Relaxed structures: Fm-3m LiBr(100) on Fd-3m ZnGa2O4(100)

5 cells of LiBr(100) on 2 of ZnGa2O4(100), with [031] along [001]; the film is strained by −3.3% and −3.3% in the plane and +2.6% along its normal. The learned potential PET-MAD placed the film on the substrate, for up to three pairs of terminations. DFT then relaxed up to 6 Å on each side of the interface, with the rest of the substrate held and the rest of the film rigid, and the same atoms of each slab alone.

The interface (35 Br, 36 Ga, 35 Li, 72 O and 18 Zn atoms), relaxed in r2SCAN+rVV10:
196
Lattice="5.8848 5.8848 0 -5.8848 5.8848 0 0 0 51.2" pbc="T T F"
O 1.43 2.676 6.537
O 1.43 8.561 6.537
O -1.661 3.878 6.556
O -1.661 9.763 6.556
Ga -0.043 3.439 6.899
Ga -0.043 9.323 6.899
Zn -2.963 2.997 7.592
Zn 2.922 2.997 7.592
O 0.058 4.543 8.646
O 0.058 10.428 8.646
O -0.057 1.24 8.694
O -0.058 7.125 8.694
Ga -1.454 5.833 8.843
Ga 4.431 5.833 8.843
O -2.935 7.192 8.819
O 2.95 7.193 8.819
O -2.989 4.616 8.9
O 2.896 4.616 8.9
Ga -4.465 5.943 8.897
Ga 1.42 5.943 8.897
Zn 0.006 2.873 9.823
Zn 0.006 8.758 9.823
O -4.28 5.912 10.83
O -1.612 5.873 10.802
O 1.605 5.912 10.83
O 4.273 5.873 10.802
O -1.606 2.945 10.949
Ga -2.958 4.418 10.873
Ga 2.927 4.418 10.873
Ga -2.922 7.365 10.855
Ga 2.963 7.365 10.855
O -1.606 8.83 10.949
O 1.61 2.937 10.952
O 1.61 8.822 10.952
Zn -0.013 5.886 11.938
Zn 5.872 5.886 11.938
Ga -1.471 2.942 12.945
Ga 1.471 2.942 12.945
O -2.942 4.279 12.85
O 2.942 4.279 12.85
O -2.942 7.49 12.85
O 2.942 7.49 12.85
Ga -1.471 8.827 12.945
Ga 1.471 8.827 12.945
O 0 1.605 13.04
O 0 4.279 13.04
O 0 7.49 13.04
O 0 10.164 13.04
Zn -2.942 5.885 13.985
Zn 2.942 5.885 13.985
O -1.337 2.942 14.931
O 1.337 2.942 14.931
O -1.337 8.827 14.931
O 1.337 8.827 14.931
Ga 0 1.471 15.026
Ga 0 4.414 15.026
Ga 0 7.356 15.026
Ga 0 10.298 15.026
O -4.548 5.885 15.121
O -1.337 5.885 15.121
O 1.337 5.885 15.121
O 4.548 5.885 15.121
Zn -2.942 2.942 16.066
Zn 2.942 2.942 16.066
O 0 1.337 17.011
O 0 4.548 17.011
O 0 7.222 17.011
O 0 10.433 17.011
Ga -4.414 5.885 17.106
Ga -1.471 5.885 17.106
Ga 1.471 5.885 17.106
Ga 4.414 5.885 17.106
O -2.942 4.548 17.201
O 2.942 4.548 17.201
O -2.942 7.222 17.201
O 2.942 7.222 17.201
Zn 0 2.942 18.146
Zn 0 8.827 18.146
O -4.279 5.885 19.092
O -1.605 5.885 19.092
O 1.605 5.885 19.092
O 4.279 5.885 19.092
Ga -2.942 4.414 19.187
Ga 2.942 4.414 19.187
Ga -2.942 7.356 19.187
Ga 2.942 7.356 19.187
O -1.605 2.942 19.282
O 1.605 2.942 19.282
O -1.605 8.827 19.282
O 1.606 8.827 19.282
Zn -0.001 5.929 20.232
Zn -0.001 11.746 20.194
Ga 1.476 2.933 21.231
O -2.942 4.276 21.173
O 2.948 4.277 21.173
O -2.93 7.488 21.17
O 2.937 7.494 21.176
O -0.006 1.611 21.262
Ga -1.478 2.943 21.251
O -0.002 4.282 21.301
Ga -1.481 8.827 21.281
Ga 1.487 8.827 21.306
O -0.004 10.139 21.316
O -0.01 7.52 21.407
Zn -2.998 5.879 22.326
Zn 3.021 5.894 22.326
Ga 0.007 1.384 23.195
O -1.265 2.909 23.235
O 1.313 2.908 23.185
Ga 0.041 4.407 23.228
Ga 0.028 10.388 23.247
O -1.358 8.896 23.346
O 1.328 8.9 23.339
O -4.592 5.9 23.41
O -1.309 5.862 23.385
O 1.321 5.894 23.364
O 4.613 5.876 23.428
Ga 0.026 7.425 23.396
Zn 2.883 3.261 24.398
Zn -2.648 2.929 24.703
Ga -1.505 5.923 25.293
Ga 1.697 6.062 25.311
O -0.009 7.059 25.329
O 1.778 4.291 25.531
O -1.604 4.217 25.704
O 2.878 7.3 25.744
Br -3.298 7.173 26.087
Li 0.123 8.171 27.002
Li 1.804 3.791 27.344
Li 3.4 7.05 27.517
Br -1.516 10.205 27.523
Li -1.421 4.09 27.562
Br -0.139 2.038 28.012
Br 0.501 5.852 28.116
Br 2.044 9.474 28.062
Li -5.404 5.505 28.397
Br 3.187 6.851 30.699
Li -0.372 2.228 30.811
Br 2.002 3.343 30.78
Li 0.79 5.732 30.843
Li 1.999 9.194 30.793
Br -1.568 4.554 30.866
Br -5.075 5.721 30.878
Br -0.384 8.1 30.885
Li 4.288 4.494 30.994
Li -2.671 6.923 31.082
Br -0.374 2.185 33.639
Li 1.98 3.362 33.639
Li -1.551 4.539 33.639
Br 4.334 4.539 33.639
Li -5.082 5.716 33.639
Br 0.803 5.716 33.639
Br -2.728 6.893 33.639
Li 3.157 6.893 33.639
Li -0.374 8.069 33.639
Br 1.98 9.246 33.639
Li -0.374 2.185 36.429
Br 1.98 3.362 36.429
Br -1.551 4.539 36.429
Li 4.334 4.539 36.429
Br -5.082 5.716 36.429
Li 0.803 5.716 36.429
Li -2.728 6.893 36.429
Br 3.157 6.893 36.429
Br -0.374 8.069 36.429
Li 1.98 9.246 36.429
Br -0.374 2.185 39.219
Li 1.98 3.362 39.219
Li -1.551 4.539 39.219
Br 4.334 4.539 39.219
Li -5.082 5.716 39.219
Br 0.803 5.716 39.219
Br -2.728 6.893 39.219
Li 3.157 6.893 39.219
Li -0.374 8.069 39.219
Br 1.98 9.246 39.219
Br 1.974 3.361 41.953
Br -1.557 4.538 41.953
Br -5.088 5.715 41.953
Br 3.151 6.892 41.953
Br -0.38 8.069 41.953
Li -0.377 2.189 42.075
Li 4.331 4.543 42.075
Li 0.8 5.72 42.075
Li -2.731 6.897 42.075
Li 1.977 9.251 42.075
Li 1.989 3.363 44.538
Li -1.542 4.54 44.538
Li -5.073 5.717 44.538
Li 3.166 6.894 44.538
Li -0.365 8.071 44.538
Br -0.365 2.183 44.798
Br 4.343 4.537 44.798
Br 0.812 5.714 44.798
Br -2.719 6.891 44.798
Br 1.989 9.245 44.798

The strained slab of Fm-3m LiBr(100) alone (35 Br and 35 Li atoms), relaxed in r2SCAN+rVV10:
70
Lattice="5.8848 5.8848 0 -5.8848 5.8848 0 0 0 30.24" pbc="T T F"
Br -2.147 2.533 6.741
Br 2.561 4.891 6.739
Br -0.975 6.062 6.744
Br -4.502 7.241 6.744
Br 0.205 9.597 6.739
Li 0.202 3.719 7.015
Li -3.329 4.889 7.014
Li 4.912 6.063 7.015
Li 1.387 7.252 7.012
Li -2.158 8.427 7.013
Li -2.155 2.542 9.465
Li 2.554 4.902 9.479
Li -0.972 6.07 9.452
Li -4.498 7.247 9.452
Li 0.195 9.607 9.484
Br 0.205 3.71 9.594
Br -3.327 4.888 9.597
Br 4.907 6.067 9.6
Br 1.377 7.243 9.596
Br -2.15 8.419 9.595
Br -2.151 2.534 12.342
Li 0.203 3.711 12.342
Li -3.328 4.888 12.342
Br 2.557 4.888 12.342
Br -0.974 6.065 12.342
Li 4.911 6.065 12.342
Br -4.505 7.242 12.342
Li 1.38 7.242 12.342
Li -2.151 8.419 12.342
Br 0.203 9.596 12.342
Li -2.151 2.534 15.132
Br 0.203 3.711 15.132
Br -3.328 4.888 15.132
Li 2.557 4.888 15.132
Li -0.974 6.065 15.132
Br 4.911 6.065 15.132
Li -4.505 7.242 15.132
Br 1.38 7.242 15.132
Br -2.151 8.419 15.132
Li 0.203 9.596 15.132
Br -2.151 2.534 17.923
Li 0.203 3.711 17.923
Li -3.328 4.888 17.923
Br 2.557 4.888 17.923
Br -0.974 6.065 17.923
Li 4.911 6.065 17.923
Br -4.505 7.242 17.923
Li 1.38 7.242 17.923
Li -2.151 8.419 17.923
Br 0.203 9.596 17.923
Br 0.197 3.71 20.657
Br -3.334 4.887 20.657
Br 4.905 6.064 20.657
Br 1.374 7.241 20.657
Br -2.157 8.418 20.657
Li -2.154 2.538 20.778
Li 2.554 4.892 20.778
Li -0.977 6.069 20.778
Li -4.508 7.246 20.778
Li 0.2 9.6 20.778
Li 0.211 3.712 23.241
Li -3.319 4.889 23.241
Li 4.919 6.066 23.241
Li 1.388 7.243 23.241
Li -2.142 8.42 23.241
Br -2.142 2.532 23.502
Br 2.565 4.886 23.502
Br -0.965 6.063 23.502
Br -4.496 7.24 23.502
Br 0.212 9.594 23.502

The interface (35 Br, 36 Ga, 35 Li, 72 O and 18 Zn atoms), relaxed in r2SCAN+rVV10:
196
Lattice="5.8848 5.8848 0 -5.8848 5.8848 0 0 0 51.84" pbc="T T F"
O 1.332 3.342 6.67
O 1.332 9.227 6.67
Ga -0.07 4.226 7.142
O -1.476 5.254 7.058
O 4.409 5.254 7.058
Ga -0.07 10.111 7.142
Zn 2.412 2.984 8.138
Zn 2.412 8.868 8.138
Ga -1.542 5.882 8.859
Ga 4.343 5.882 8.859
O -0.055 1.241 8.988
O -0.055 7.126 8.988
O 0.041 4.487 9.074
O -3.038 7.221 9.076
O 2.846 7.221 9.076
O 0.041 10.371 9.074
O -3.064 4.586 9.214
O 2.821 4.586 9.214
Ga -4.55 5.909 9.304
Ga 1.335 5.909 9.304
Zn -0.014 2.815 10.14
Zn -0.014 8.7 10.14
O -1.639 5.894 11.02
O 4.246 5.894 11.02
Ga -2.931 4.426 11.172
Ga 2.954 4.426 11.172
O -4.287 5.915 11.182
O 1.597 5.915 11.182
Ga -2.916 7.355 11.171
Ga 2.969 7.355 11.171
O -1.614 2.94 11.255
O 1.618 2.926 11.256
O -1.614 8.825 11.255
O 1.618 8.811 11.256
Zn -0.081 5.884 12.216
Zn 5.804 5.884 12.216
Ga -1.471 2.942 13.246
Ga 1.471 2.942 13.246
O -2.942 4.279 13.151
O 2.942 4.279 13.151
O -2.942 7.49 13.151
O 2.942 7.49 13.151
Ga -1.471 8.827 13.246
Ga 1.471 8.827 13.246
O 0 1.605 13.341
O 0 4.279 13.341
O 0 7.49 13.341
O 0 10.164 13.341
Zn -2.942 5.885 14.286
Zn 2.942 5.885 14.286
O -1.337 2.942 15.232
O 1.337 2.942 15.232
O -1.337 8.827 15.232
O 1.337 8.827 15.232
Ga 0 1.471 15.326
Ga 0 4.414 15.326
Ga 0 7.356 15.326
Ga 0 10.298 15.326
O -4.548 5.885 15.421
O -1.337 5.885 15.421
O 1.337 5.885 15.421
O 4.548 5.885 15.421
Zn -2.942 2.942 16.367
Zn 2.942 2.942 16.367
O 0 1.337 17.312
O 0 4.548 17.312
O 0 7.222 17.312
O 0 10.433 17.312
Ga -4.414 5.885 17.407
Ga -1.471 5.885 17.407
Ga 1.471 5.885 17.407
Ga 4.414 5.885 17.407
O -2.942 4.548 17.502
O 2.942 4.548 17.502
O -2.942 7.222 17.502
O 2.942 7.222 17.502
Zn 0 2.942 18.447
Zn 0 8.827 18.447
O -4.279 5.885 19.393
O -1.605 5.885 19.393
O 1.605 5.885 19.393
O 4.279 5.885 19.393
Ga -2.942 4.414 19.488
Ga 2.942 4.414 19.488
Ga -2.942 7.356 19.488
Ga 2.942 7.356 19.488
O -1.605 2.942 19.582
O 1.605 2.942 19.582
O -1.605 8.827 19.582
O 1.606 8.827 19.582
Zn -0.006 0.055 20.518
Zn 0.003 5.829 20.529
O -2.944 7.536 21.449
O -2.938 4.236 21.451
O 2.935 4.295 21.486
O 2.942 7.472 21.474
Ga 1.48 8.799 21.54
Ga -1.473 8.872 21.54
Ga -1.471 2.891 21.627
Ga 1.447 2.965 21.601
O -0.023 7.495 21.592
O 0.04 10.167 21.581
O 0.027 1.608 21.705
O -0.043 4.268 21.734
Zn -2.976 5.887 22.396
Zn 3.033 5.894 22.667
Ga -0.058 7.338 23.503
O 1.282 8.845 23.531
O -1.292 8.863 23.537
Ga 0.082 10.37 23.506
O -1.407 2.865 23.644
O 1.333 2.925 23.579
O 4.72 5.848 23.666
O -1.428 5.923 23.681
O 1.298 5.965 23.675
Ga 0.014 1.44 23.798
Ga -0.13 4.379 23.752
O -4.358 5.834 23.844
Zn -2.95 8.786 24.674
Zn 2.725 8.674 24.942
Ga -2.788 5.857 25.136
O 0.103 4.61 25.572
Ga 1.395 5.838 25.627
O -2.475 7.432 25.883
O -2.793 4.323 26.046
O 1.594 7.542 26.048
Br 0.151 1.436 26.309
Br 3.331 4.693 26.431
Li -0.992 3.867 26.815
Li -1.715 7.97 27.448
Li -3.334 4.519 27.853
Li 1.347 7.645 27.907
Br -0.655 5.964 28.427
Br 0.152 9.786 28.37
Li 4.964 6.195 28.49
Br -2.245 2.41 28.687
Li -0.944 6.055 31.099
Br -2.191 8.454 31.109
Br -3.349 4.966 31.192
Br 4.916 6.052 31.19
Li 0.209 9.563 31.199
Li -2.174 2.599 31.305
Br 0.223 3.682 31.308
Br 1.378 7.233 31.342
Li 2.505 4.87 31.496
Li -4.471 7.286 31.516
Br -2.153 2.54 34.065
Li 0.201 3.717 34.065
Li -3.33 4.894 34.065
Br 2.555 4.894 34.065
Br -0.976 6.071 34.065
Li 4.909 6.071 34.065
Br -4.507 7.248 34.065
Li 1.378 7.248 34.065
Li -2.153 8.425 34.065
Br 0.201 9.602 34.065
Li -2.153 2.54 36.855
Br 0.201 3.717 36.855
Br -3.33 4.894 36.855
Li 2.555 4.894 36.855
Li -0.976 6.071 36.855
Br 4.909 6.071 36.855
Li -4.507 7.248 36.855
Br 1.378 7.248 36.855
Br -2.153 8.425 36.855
Li 0.201 9.602 36.855
Br -2.153 2.54 39.646
Li 0.201 3.717 39.646
Li -3.33 4.894 39.646
Br 2.555 4.894 39.646
Br -0.976 6.071 39.646
Li 4.909 6.071 39.646
Br -4.507 7.248 39.646
Li 1.378 7.248 39.646
Li -2.153 8.425 39.646
Br 0.201 9.602 39.646
Br 0.195 3.716 42.38
Br -3.336 4.893 42.38
Br 4.903 6.07 42.38
Br 1.372 7.247 42.38
Br -2.159 8.424 42.38
Li -2.156 2.544 42.501
Li 2.552 4.898 42.501
Li -0.979 6.075 42.501
Li -4.51 7.252 42.501
Li 0.198 9.606 42.501
Li 0.209 3.719 44.964
Li -3.321 4.896 44.964
Li 4.917 6.073 44.964
Li 1.386 7.25 44.964
Li -2.144 8.427 44.964
Br -2.144 2.539 45.225
Br 2.563 4.893 45.225
Br -0.968 6.069 45.225
Br -4.498 7.246 45.225
Br 0.209 9.6 45.225
